Relaxed surfaces of K5Cr8S16 (R-3m)

Miller indices refer to the conventional cell with roughly a = 7.0 Å, c = 45.1 Å. A slab's termination, or an adsorbate's site, needn't be the most stable one. Unless it was free, the lattice is the bulk crystal's, which may come from another functional.

A (0001) slab (16 Cr, 10 K and 32 S atoms, net moment 42 μB), relaxed in r2SCAN:
58
Lattice="7.0764 0 0 0 12.2567 0 0 0 30.4406" pbc="T T F"
K 0 12.255 8.11
S 3.538 2.03 10.327
S 0 2.054 10.343
S 1.769 5.111 10.349
S 5.307 5.111 10.349
S 0 8.186 10.301
S 3.538 8.175 10.295
S 1.781 11.226 10.339
S 5.296 11.226 10.339
Cr 3.538 4.071 11.524
Cr 1.771 7.18 11.509
Cr 5.306 7.18 11.509
Cr 1.778 1.017 11.6
Cr 5.299 1.017 11.6
Cr 0 4.11 11.554
Cr 0 10.199 11.586
Cr 3.538 10.183 11.585
S 1.771 3.071 12.909
S 5.305 3.071 12.909
S 0 6.149 12.879
S 3.538 6.141 12.872
S 1.771 9.183 12.912
S 5.306 9.183 12.912
S 0 12.246 12.93
S 3.538 12.24 12.93
K 0 2.043 15.22
K 3.538 2.043 15.22
K 1.77 5.122 15.192
K 5.306 5.122 15.192
K 0 8.171 15.22
K 3.538 8.171 15.22
K 1.77 11.22 15.248
K 5.306 11.22 15.248
S 1.771 1.015 17.532
S 5.305 1.015 17.532
S 0 4.096 17.51
S 3.538 4.102 17.511
S 1.771 7.159 17.529
S 5.306 7.159 17.529
S 0 10.193 17.562
S 3.538 10.202 17.569
Cr 1.778 3.069 18.841
Cr 5.299 3.069 18.841
Cr 3.538 0.015 18.917
Cr 0 6.144 18.854
Cr 3.538 6.159 18.856
Cr 1.771 9.162 18.932
Cr 5.306 9.162 18.932
Cr 0 12.233 18.887
S 0 2.032 20.098
S 3.538 2.056 20.113
S 1.781 5.117 20.102
S 5.296 5.117 20.102
S 0 8.156 20.14
S 3.538 8.167 20.145
S 1.769 11.231 20.091
S 5.307 11.231 20.091
K 0 4.088 22.331

A (10-11) slab (16 Cr, 10 K and 32 S atoms, net moment 42 μB), relaxed in r2SCAN with the first 18 atoms held:
58
Lattice="7.0764 0 0 -3.5382 15.0202 0 0 0 27.7028" pbc="T T F"
Cr 0 4.012 12.305
Cr 3.538 4.023 12.325
Cr -1.788 11.421 12.33
Cr 1.788 11.421 12.33
S 1.776 5.489 13.151
S 5.3 5.489 13.151
S 0 12.687 13.198
S 3.538 12.797 13.18
K 0 7.927 13.851
K 3.538 7.927 13.851
S 3.538 3.056 14.523
S 0 3.167 14.505
S -1.776 10.364 14.552
S 1.776 10.364 14.552
Cr 1.788 4.433 15.373
Cr 5.289 4.433 15.373
Cr 0 11.842 15.398
Cr 3.538 11.83 15.377
K 3.538 9.829 5.915
S -1.774 9.933 8.249
S 1.774 9.933 8.249
S 3.538 2.407 8.539
S 0 2.266 8.596
Cr 0 11.005 9.417
Cr 3.538 10.937 9.494
Cr 1.757 3.364 9.572
Cr 5.319 3.364 9.572
S 0 4.967 10.036
S 3.538 4.973 10.085
K -1.759 7.509 10.184
K 1.759 7.509 10.184
S -1.778 12.427 10.166
S 1.778 12.427 10.166
K 3.538 14.993 10.942
S 0 9.919 11.441
S 3.538 9.879 11.48
S 1.784 2.529 11.651
S 5.292 2.529 11.651
S -1.783 13.325 16.051
S 1.783 13.325 16.051
S 0 5.953 16.242
S 3.538 5.958 16.246
K 3.538 0.865 16.769
S 1.773 3.429 17.538
S 5.303 3.429 17.538
K -1.771 8.342 17.519
K 1.771 8.342 17.519
S 3.538 10.882 17.616
S 0 10.882 17.667
Cr -1.758 12.489 18.13
Cr 1.758 12.489 18.13
Cr 0 4.877 18.249
Cr 3.538 4.893 18.253
S 0 13.582 19.109
S 3.538 13.448 19.161
S 1.776 5.925 19.46
S 5.3 5.925 19.46
K 0 6.1 21.78

A (11-26) slab (32 Cr, 20 K and 64 S atoms, net moment 84 μB), relaxed in r2SCAN with the first 62 atoms held:
116
Lattice="12.2567 0 0 4.0856 16.4775 0 0 0 30.969" pbc="T T F"
S 6.12 1.585 12.091
S 12.257 1.603 12.099
S 7.146 6.538 12.479
S 13.274 6.532 12.492
S 9.194 14.957 12.575
S 15.322 14.959 12.571
Cr 9.203 7.761 13.048
K 2.043 3.68 13.087
K 8.171 3.68 13.087
Cr 3.075 7.745 13.082
K 10.214 11.919 13.087
Cr 5.096 16.093 13.092
Cr 11.224 16.077 13.126
S 5.105 8.879 13.603
S 11.234 8.881 13.598
S 3.068 0.829 13.682
S 9.197 0.823 13.695
S 4.086 5.758 14.075
S 10.222 5.775 14.083
S 12.254 14.198 14.171
S 6.128 14.299 14.219
K 5.107 2.92 14.684
K 11.235 2.92 14.684
Cr 6.107 6.993 14.662
Cr 12.257 6.985 14.659
Cr 8.193 15.325 14.707
Cr 14.3 15.333 14.71
S 8.171 8.019 15.15
S 2.046 8.12 15.198
S 6.128 0.083 15.294
S 12.249 0.066 15.286
S 7.146 5.012 15.687
S 13.274 5.018 15.674
S 9.194 13.439 15.766
S 15.322 13.437 15.771
Cr 3.075 6.241 16.243
K 2.043 2.161 16.282
K 8.171 2.161 16.282
Cr 9.203 6.225 16.277
K 4.086 10.399 16.282
Cr 5.096 14.557 16.321
Cr 11.224 14.574 16.287
S 5.105 7.362 16.794
S 11.234 7.36 16.798
S 7.154 15.781 16.89
S 13.282 15.787 16.877
S 10.214 4.238 17.27
S 4.094 4.256 17.278
S 6.125 12.678 17.366
S 12.257 12.78 17.414
K 5.107 1.401 17.88
K 11.235 1.401 17.88
Cr 6.128 5.466 17.854
Cr 12.235 5.474 17.858
Cr 8.171 13.814 17.906
Cr 14.321 13.806 17.902
S 2.043 6.5 18.346
S 8.174 6.601 18.394
S 4.086 15.041 18.489
S 10.206 15.024 18.481
S 1.017 3.493 18.882
S 7.146 3.499 18.87
K 1.49 3.57 6.705
K 7.617 3.576 6.699
S 4.629 3.387 7.631
S 10.759 3.392 7.637
S 2.02 0.822 7.903
S 8.145 0.832 7.904
Cr 3.866 1.665 8.674
Cr 9.99 1.672 8.676
S 5.167 0.01 9.386
S 11.291 0.017 9.39
Cr 1.1 0.959 10.082
Cr 7.231 0.955 10.087
S 4.99 8.24 10.251
S 11.141 8.194 10.253
K 4.947 5.019 10.496
K 11.092 4.99 10.524
S 3.011 2.377 10.582
S 9.136 2.381 10.588
S 6.17 15.614 11.027
S 12.303 15.631 11.041
Cr 4.089 0.346 11.584
Cr 10.212 0.355 11.586
Cr 6.355 8.454 11.804
Cr 12.486 8.453 11.81
S 14.353 9.541 11.8
S 8.203 9.568 11.777
K 4.483 12.186 12.272
K 10.091 8.963 19.183
S 3.103 12.038 19.204
S 9.204 12.045 19.237
Cr 4.946 13.157 19.164
Cr 11.049 13.161 19.215
Cr 3.067 4.713 19.377
Cr 9.185 4.72 19.375
S 5.053 5.923 19.93
S 11.19 5.928 19.941
K 2.134 0.187 20.421
S 4.159 2.679 20.401
S 10.272 2.7 20.402
K 8.261 0.16 20.457
S 6.451 13.513 20.573
S 12.367 13.467 20.784
Cr 6.044 4.129 20.888
Cr 12.183 4.114 20.911
S 1.994 5.07 21.577
S 8.11 5.081 21.566
Cr 3.289 3.418 22.295
Cr 9.408 3.432 22.303
S 5.136 4.256 23.068
S 11.245 4.283 23.086
S 2.492 1.722 23.345
S 8.629 1.722 23.352
K 5.638 1.495 24.255
K 11.76 1.533 24.289

A (10-17) slab (24 Cr, 15 K and 48 S atoms, net moment 63 μB), relaxed in r2SCAN with the first 41 atoms held:
87
Lattice="7.0764 0 0 -3.5382 20.6376 0 0 0 29.0028" pbc="T T F"
S 0 11.605 12.043
S 3.538 11.597 12.062
S 1.772 1.126 12.199
S 5.305 1.126 12.199
S 3.538 8.384 12.305
Cr 1.75 9.918 12.262
Cr 5.326 9.918 12.262
Cr 3.538 20.149 12.332
Cr 0 20.17 12.342
S 0 8.305 12.385
S -1.776 18.477 12.527
S 1.776 18.477 12.527
K 0 16.094 13.395
K 3.538 16.094 13.395
S -1.776 13.711 14.263
S 1.776 13.711 14.263
S 3.538 3.246 14.405
Cr 0 12.019 14.448
Cr 1.788 1.633 14.528
Cr 5.289 1.633 14.528
S 0 3.168 14.485
Cr 3.538 12.04 14.458
S -1.766 10.425 14.591
S 1.766 10.425 14.591
S 0 20.584 14.747
S 3.538 20.592 14.728
K 0 7.899 15.604
K -1.769 18.218 15.604
K 1.769 18.218 15.604
S 0 15.843 16.481
S 3.538 15.851 16.462
S 1.766 5.372 16.618
S 5.31 5.372 16.618
S 0 12.63 16.724
Cr -1.788 14.164 16.681
Cr 1.788 14.164 16.681
Cr 0 3.779 16.761
Cr 3.538 3.757 16.751
S 3.538 12.551 16.804
S 1.776 2.086 16.946
S 5.3 2.086 16.946
S -1.77 17.372 7.847
S 1.77 17.372 7.847
K 0 11.631 8.021
S -1.764 14.204 7.963
S 1.764 14.204 7.963
Cr 0 15.813 8.209
Cr 3.538 15.81 8.203
K 3.538 11.694 8.382
S 1.738 9.6 9.76
S 5.338 9.6 9.76
S 1.785 6.549 9.862
S 5.291 6.549 9.862
S 0 19.604 10.01
S 3.538 19.603 9.999
Cr 3.538 7.998 10.129
Cr -1.769 18.058 10.144
Cr 1.769 18.058 10.144
Cr 0 7.949 10.168
S 0 16.328 10.403
S 3.538 16.325 10.4
K -1.761 13.818 11.043
K 1.761 13.818 11.043
K 3.538 3.835 11.275
K 3.538 20.496 17.944
K 0 20.497 17.965
S -1.766 17.994 18.609
S 1.766 17.994 18.609
Cr 1.75 5.741 18.828
Cr 5.326 5.741 18.828
Cr 3.538 16.297 18.842
Cr 0 16.292 18.853
S -1.768 14.701 19.03
S 1.768 14.701 19.03
S 0 7.198 19.053
S 0 4.121 19.25
S 3.538 4.097 19.205
S 3.538 7.096 19.208
K 3.538 12.275 19.816
K 1.772 2.021 20.742
K 5.305 2.021 20.742
Cr -1.769 18.514 20.816
Cr 1.769 18.514 20.816
S 0 20.127 21.045
S 3.538 20.13 21.03
S 0 16.952 21.175
S 3.538 16.95 21.168

A (2 0 -2 11) slab (40 Cr, 25 K and 80 S atoms, net moment 105 μB), relaxed in r2SCAN with the first 59 atoms held:
145
Lattice="7.0764 0 0 -3.5382 37.2916 0 0 0 28.9555" pbc="T T F"
K 0 2.028 12.028
S 0 14.726 12.679
S 3.538 14.736 12.661
Cr 1.75 16.427 12.661
Cr 5.326 16.427 12.661
S 0 18.043 12.731
S -1.762 33.389 12.671
S 1.762 33.389 12.671
Cr 0 35.072 12.675
Cr 3.538 35.092 12.687
S -1.772 36.691 12.734
S 1.772 36.691 12.734
S 3.538 17.955 12.801
K 1.769 12.275 13.25
K 5.307 12.275 13.25
K 0 30.92 13.25
K 3.538 30.92 13.25
S 0 6.594 13.7
S 3.538 6.506 13.77
Cr 1.788 8.122 13.839
Cr 5.289 8.122 13.839
S 0 9.813 13.839
S 3.538 9.823 13.821
S -1.772 25.149 13.766
S 1.772 25.149 13.766
Cr 3.538 26.749 13.813
Cr 0 26.769 13.825
S -1.762 28.451 13.83
S 1.762 28.451 13.83
K 3.538 22.521 14.473
S 1.762 16.59 15.116
S 5.314 16.59 15.116
Cr 0 18.273 15.121
Cr 3.538 18.293 15.133
S 0 35.229 15.107
S 3.538 35.218 15.125
Cr -1.788 36.919 15.107
Cr 1.788 36.919 15.107
S 0 1.244 15.176
S 3.538 1.156 15.246
S -1.772 19.892 15.18
S 1.772 19.892 15.18
K 0 14.121 15.696
K 3.538 14.121 15.696
K -1.769 32.767 15.696
K 1.769 32.767 15.696
S 3.538 27.086 16.145
S 1.772 8.35 16.212
S 5.305 8.35 16.212
S 0 26.998 16.215
Cr 3.538 9.949 16.259
Cr 0 9.969 16.271
S 1.762 11.652 16.275
S 5.314 11.652 16.275
Cr -1.75 28.615 16.285
Cr 1.75 28.615 16.285
S 0 30.315 16.267
S 3.538 30.305 16.285
K 3.538 5.721 16.918
K 0 26.998 7.647
S -1.77 29.577 7.701
S 1.77 29.577 7.701
K 3.538 26.993 7.937
S -1.77 32.753 7.899
S 1.77 32.753 7.899
Cr 0 31.16 8.09
Cr 3.538 31.158 8.095
S -1.707 21.626 8.916
S 1.707 21.626 8.916
S -1.725 24.655 8.941
S 1.725 24.655 8.941
Cr 3.538 23.026 9.193
Cr 0 23.032 9.407
K 0 18.926 9.76
K 3.538 10.328 9.919
S 1.773 12.89 10.119
S 5.303 12.89 10.119
S 1.753 16.104 10.263
S 5.323 16.104 10.263
S 0 31.471 10.324
S 3.538 31.467 10.328
Cr -1.77 33.219 10.252
Cr 1.77 33.219 10.252
S 0 34.771 10.291
S 3.538 34.772 10.301
K 0 10.375 10.445
Cr 0 14.451 10.443
Cr 3.538 14.474 10.404
K -1.758 28.907 10.719
K 1.758 28.907 10.719
S 1.753 5.022 11.079
S 5.323 5.022 11.079
S 1.803 8.062 11.315
S 5.274 8.062 11.315
S 0 26.532 11.348
S 3.538 26.524 11.328
S 3.538 23.273 11.437
Cr -1.765 24.906 11.402
Cr 1.765 24.906 11.402
Cr 0 6.434 11.496
Cr 3.538 6.379 11.531
S 0 23.235 11.583
Cr -1.786 20.011 17.415
Cr 1.786 20.011 17.415
Cr 0 1.412 17.538
S 1.763 3.062 17.489
S 5.314 3.062 17.489
Cr 3.538 1.406 17.571
S 0 18.339 17.595
S 3.538 18.357 17.644
S -1.777 37.088 17.592
S 1.777 37.088 17.592
S 3.538 21.427 17.809
S 0 21.317 17.943
K 0 34.741 18.277
K 3.538 34.739 18.299
Cr 1.768 11.918 18.506
Cr 5.308 11.918 18.506
S -1.773 32.187 18.649
S 1.773 32.187 18.649
S 0 10.311 18.657
S 3.538 10.311 18.653
K 1.767 16.043 18.744
K 5.31 16.043 18.744
S -1.77 28.866 18.68
S 1.77 28.866 18.68
Cr 0 30.474 18.683
Cr 3.538 30.468 18.694
S 0 13.504 18.837
S 3.538 13.507 18.824
K 0 26.362 19.176
Cr 1.78 3.22 19.717
Cr 5.296 3.22 19.717
S 0 1.554 20.003
S 3.538 1.575 20.056
S 3.538 4.618 20.104
S 0 4.529 20.205
Cr -1.77 32.454 20.9
Cr 1.77 32.454 20.9
S 0 30.859 21.068
S 3.538 30.86 21.075
S 0 34.037 21.296
S 3.538 34.033 21.311
K -1.771 36.592 21.3
K 1.771 36.592 21.3

A (11-23) slab (24 Cr, 15 K and 48 S atoms, net moment 63 μB), relaxed in r2SCAN with the first 37 atoms held:
87
Lattice="12.2567 0 0 -2.0428 15.2955 0 0 0 26.4429" pbc="T T F"
S 8.168 1.637 11.222
S 2.043 1.746 11.248
Cr 4.107 2.851 11.511
Cr 10.214 2.86 11.513
Cr 3.075 10.403 11.469
Cr 9.203 10.394 11.505
S -0.008 4.163 11.823
S 6.128 4.182 11.827
S -1.023 11.612 11.778
S 5.105 11.613 11.773
K 2.043 6.42 12.36
K 8.171 6.42 12.36
S 5.108 1.228 12.941
S 11.237 1.227 12.946
S 4.094 8.677 12.896
S 10.214 8.658 12.892
Cr 7.139 2.446 13.214
Cr -0.022 9.989 13.208
Cr 6.128 9.981 13.206
Cr 1.011 2.437 13.25
S 9.197 3.756 13.537
S 2.043 11.094 13.471
S 8.174 11.203 13.497
S 3.068 3.752 13.551
K 5.107 6.011 14.081
K 11.235 6.011 14.081
K 10.214 13.659 14.081
S 1.017 8.266 14.624
S 7.146 8.269 14.611
S 2.04 0.818 14.664
S 8.171 0.927 14.69
Cr 3.075 9.575 14.948
Cr 9.203 9.584 14.911
Cr 4.086 2.041 14.955
Cr 10.236 2.033 14.953
S -1.023 10.795 15.216
S 5.105 10.794 15.221
K 1.795 4.536 5.764
S 4.672 4.761 6.98
K 8.49 11.223 7.261
S 8.27 2.915 7.71
S 2.121 2.335 7.858
S -0.343 4.686 7.952
S 5.599 10.278 8.285
Cr 3.884 3.438 8.414
Cr 10.165 3.515 8.554
S 10.77 9.929 8.928
K 5.127 7.145 9.163
S 5.243 2.05 9.5
S 11.224 1.883 9.586
S 2.031 11.652 9.69
Cr 0.943 3.269 9.758
Cr 7.281 3.249 9.882
K 11.254 7.016 9.876
S 3.012 4.611 10.075
Cr 0.133 10.65 10.143
Cr 6.401 10.835 10.145
S 8.171 12.056 10.148
S 9.211 4.647 10.201
S 1.086 8.979 11.2
S 7.212 9.04 11.152
K 1.618 14.178 11.494
S -0.078 3.439 15.265
S 6.014 3.442 15.274
Cr 0.836 1.724 16.312
Cr 6.933 1.74 16.341
S 10.247 7.846 16.382
S 4.136 7.859 16.367
S 5.122 0.528 16.537
K 2.056 5.436 16.538
S 11.238 0.611 16.577
K 8.05 5.439 16.695
Cr 0.004 9.195 16.716
Cr 6.132 9.21 16.701
S 1.971 10.608 16.824
S 8.071 10.66 16.76
K 4.246 12.91 17.169
S 2.201 2.531 17.745
Cr 3.058 9.034 17.916
Cr 9.155 9.123 17.851
S 7.853 2.443 18.1
S 1.33 7.784 18.477
S 7.602 7.884 18.658
S -1.3 9.917 18.741
S 4.858 9.926 18.729
K 4.853 2.16 19.157
K 10.97 7.06 19.853

A (2 0 -2 11) slab (40 Cr, 25 K and 80 S atoms, net moment 105 μB), relaxed in r2SCAN with the first 54 atoms held:
145
Lattice="7.0764 0 0 -3.5382 37.2916 0 0 0 27.1534" pbc="T T F"
Cr 1.788 8.122 11.403
Cr 5.289 8.122 11.403
S 0 9.813 11.403
S 3.538 9.823 11.386
Cr 3.538 26.749 11.377
Cr 0 26.769 11.389
S -1.762 28.451 11.394
S 1.762 28.451 11.394
K 3.538 22.521 12.037
S 0 1.244 12.74
S 1.762 16.59 12.68
S 5.314 16.59 12.68
Cr 0 18.273 12.685
Cr 3.538 18.293 12.697
S -1.772 19.892 12.744
S 1.772 19.892 12.744
S 0 35.229 12.671
S 3.538 35.218 12.689
Cr -1.788 36.919 12.671
Cr 1.788 36.919 12.671
S 3.538 1.156 12.81
K 0 14.121 13.26
K 3.538 14.121 13.26
K -1.769 32.767 13.26
K 1.769 32.767 13.26
S 3.538 27.086 13.71
S 1.772 8.35 13.776
S 5.305 8.35 13.776
Cr 3.538 9.949 13.823
Cr 0 9.969 13.835
S 1.762 11.652 13.839
S 5.314 11.652 13.839
S 0 26.998 13.779
Cr -1.75 28.615 13.849
Cr 1.75 28.615 13.849
S 0 30.315 13.831
S 3.538 30.305 13.849
K 3.538 5.721 14.483
Cr 0 1.473 15.13
Cr 3.538 1.493 15.142
S 0 18.429 15.116
S 3.538 18.419 15.134
Cr -1.788 20.119 15.116
Cr 1.788 20.119 15.116
S -1.776 37.082 15.126
S 1.776 37.082 15.126
S 1.772 3.093 15.189
S 5.305 3.093 15.189
S 3.538 21.736 15.186
S 0 21.648 15.255
K 1.769 15.967 15.705
K 5.307 15.967 15.705
K 0 34.613 15.705
K 3.538 34.613 15.705
K 0 10.238 7.543
S 1.769 12.821 7.689
S 5.308 12.821 7.689
K -1.768 28.929 7.687
K 1.768 28.929 7.687
S 0 31.5 7.658
S 3.538 31.497 7.674
S 1.771 15.994 7.903
S 5.306 15.994 7.903
S 0 34.673 7.885
S 3.538 34.671 7.891
K 3.538 10.252 7.981
Cr 0 14.403 8.089
Cr 3.538 14.398 8.094
Cr -1.768 33.08 8.069
Cr 1.768 33.08 8.069
S 3.538 23.591 8.836
S 0 23.666 8.753
S 1.707 4.89 8.896
S 5.37 4.89 8.896
S 1.725 7.925 8.945
S 5.351 7.925 8.945
S 3.538 26.634 8.909
S 0 26.651 8.94
Cr 3.538 6.285 9.176
Cr -1.778 24.98 9.227
Cr 1.778 24.98 9.227
Cr 0 6.292 9.388
K 0 2.139 9.714
S 0 14.701 10.326
S 3.538 14.692 10.329
Cr 1.771 16.442 10.257
Cr 5.305 16.442 10.257
S 0 17.993 10.307
S 3.538 17.993 10.314
S -1.764 33.354 10.314
S 1.764 33.354 10.314
Cr 0 35.086 10.259
Cr 3.538 35.074 10.27
S -1.776 36.681 10.283
S 1.776 36.681 10.283
K 1.747 12.154 10.705
K 5.329 12.154 10.705
K 0 30.793 10.669
K 3.538 30.791 10.69
S 3.538 6.499 11.428
S -1.757 25.136 11.463
S 1.757 25.136 11.463
S 0 6.484 11.569
S 0 10.173 16.199
S 3.538 10.165 16.217
Cr 1.782 11.769 16.237
Cr 5.294 11.769 16.237
S 0 13.477 16.215
S 3.538 13.477 16.224
S -1.76 28.793 16.236
S 1.76 28.793 16.236
Cr 0 30.398 16.246
S -1.774 32.106 16.194
S 1.774 32.106 16.194
Cr 3.538 30.387 16.259
K 0 25.947 16.776
Cr 1.787 3.217 17.423
Cr 5.29 3.217 17.423
Cr 3.538 21.855 17.426
Cr 0 21.801 17.46
S 0 1.549 17.607
S -1.8 20.175 17.637
S 1.8 20.175 17.637
S 3.538 1.567 17.655
S 3.538 4.638 17.817
S -1.754 23.215 17.888
S 1.754 23.215 17.888
S 0 4.525 17.953
Cr -1.77 32.395 18.429
Cr 1.77 32.395 18.429
Cr 0 13.769 18.459
Cr 3.538 13.761 18.481
K 0 17.859 18.511
S 0 30.805 18.627
S 3.538 30.804 18.635
S 1.765 12.139 18.664
S 5.311 12.139 18.664
K -1.771 36.526 18.701
K 1.771 36.526 18.701
S 1.773 15.335 18.791
S 5.303 15.335 18.791
S 0 33.978 18.78
S 3.538 33.977 18.784
K 3.538 17.893 18.963
K 0 9.584 19.106

A (10-14) slab (16 Cr, 10 K and 32 S atoms, net moment 42 μB), relaxed in r2SCAN with the first 29 atoms held:
58
Lattice="7.0764 0 0 0 16.9765 0 0 0 24.3116" pbc="T T F"
S 1.772 16.73 10.518
S 5.305 16.73 10.518
S 1.762 8.065 10.621
S 5.314 8.065 10.621
Cr 0 1.347 10.81
Cr 3.538 1.329 10.795
K 0 5.539 10.839
K 3.538 5.539 10.839
K 3.538 14.027 10.839
Cr 0 9.73 10.868
Cr 3.538 9.748 10.883
S 1.762 3.012 11.057
S 5.314 3.012 11.057
S 1.772 11.324 11.16
S 5.305 11.324 11.16
S 0 1.23 13.208
S 3.538 1.327 13.152
S 0 9.534 13.297
S 3.538 9.522 13.313
Cr 1.75 2.82 13.51
Cr 5.326 2.82 13.51
K 1.769 7.013 13.525
K 5.307 7.013 13.525
Cr 1.788 11.207 13.54
Cr 5.289 11.207 13.54
S 0 4.505 13.737
S 3.538 4.492 13.753
S 3.538 12.796 13.842
S 0 12.7 13.898
K 1.767 4.089 7.502
K 5.31 4.089 7.502
S 0 15.76 7.583
S 3.538 15.649 7.674
S 0 6.606 7.82
S 3.538 6.602 7.83
S 3.538 1.655 8.313
Cr 1.785 16.956 8.292
Cr 5.292 16.956 8.292
S 0 1.663 8.357
Cr 1.769 8.126 8.376
Cr 5.308 8.126 8.376
S 0 9.738 8.458
S 3.538 9.738 8.463
S 1.75 2.777 15.926
S 5.326 2.777 15.926
Cr 0 4.442 15.987
Cr 3.538 4.411 16.024
S 1.801 10.9 16.044
S 5.276 10.9 16.044
K 0 16.721 15.955
Cr 0 12.536 16.104
Cr 3.538 12.594 16.079
S 1.772 5.94 16.536
S 5.304 5.94 16.536
K 0 8.482 16.579
S 1.753 13.878 16.728
S 5.324 13.878 16.728
K 3.538 8.451 17.062

A (1 0 -1 10) slab (24 Cr, 15 K and 48 S atoms, net moment 63 μB), relaxed in r2SCAN with the first 41 atoms held:
87
Lattice="7.0764 0 0 0 25.2731 0 0 0 28.9216" pbc="T T F"
Cr 3.538 16.948 11.802
Cr 0 16.971 11.808
S 1.772 2.816 12.118
S 5.305 2.816 12.118
S 1.776 15.337 12.286
S 5.3 15.337 12.286
S 0 8.486 13.011
S 3.538 8.481 13.031
S 0 20.988 13.19
S 3.538 20.925 13.282
Cr 1.75 6.863 13.522
Cr 5.326 6.863 13.522
K 3.538 0.506 13.557
K 0 13.142 13.557
K 3.538 13.142 13.557
Cr 1.75 19.422 13.593
Cr 5.326 19.422 13.593
S 3.538 5.36 13.833
S 0 5.296 13.925
S 0 17.799 14.103
S 3.538 17.804 14.083
S 1.776 10.948 14.829
S 5.3 10.948 14.829
S 1.772 23.469 14.997
S 5.305 23.469 14.997
Cr 0 9.314 15.307
Cr 3.538 9.336 15.313
K 1.769 15.619 15.362
K 5.307 15.619 15.362
Cr 0 21.902 15.41
Cr 3.538 21.925 15.416
S 1.766 7.77 15.726
S 5.31 7.77 15.726
S 1.762 20.29 15.895
S 5.314 20.29 15.895
S 0 13.434 16.64
S 3.538 13.439 16.62
S 3.538 0.669 16.798
S 0 0.605 16.89
Cr 1.788 11.817 17.13
Cr 5.289 11.817 17.13
S 1.769 13.366 7.891
S 5.308 13.366 7.891
Cr 0 11.895 8.543
Cr 3.538 11.894 8.538
S 1.768 10.269 8.62
S 5.308 10.269 8.62
K 0 7.756 9.401
K 3.538 7.829 9.623
S 0 15.997 9.6
S 3.538 15.99 9.594
Cr 1.768 14.494 10.012
Cr 5.309 14.494 10.012
K 0 20.614 10.136
S 0 12.845 10.586
S 3.538 12.844 10.584
S 1.749 5.814 11.159
S 5.327 5.814 11.159
S 1.783 18.515 11.369
S 5.293 18.515 11.369
K 1.767 10.527 11.689
K 5.309 10.527 11.689
Cr 0 4.293 11.922
Cr 3.538 4.318 11.893
K 0 5.542 17
Cr 1.785 24.442 17
Cr 5.292 24.442 17
K 0 18.255 17.238
K 3.538 18.257 17.222
S 0 10.302 17.474
S 3.538 10.277 17.519
S 0 22.906 17.726
S 3.538 22.946 17.781
S 1.77 15.937 18.329
S 5.307 15.937 18.329
Cr 0 14.294 18.904
Cr 3.538 14.293 18.897
S 1.772 12.794 19.308
S 5.305 12.794 19.308
K 1.767 20.971 19.437
K 5.309 20.971 19.437
S 0 18.5 20.304
S 3.538 18.5 20.3
Cr 1.77 16.875 20.38
Cr 5.307 16.875 20.38
S 0 15.405 21.027
S 3.538 15.403 21.021
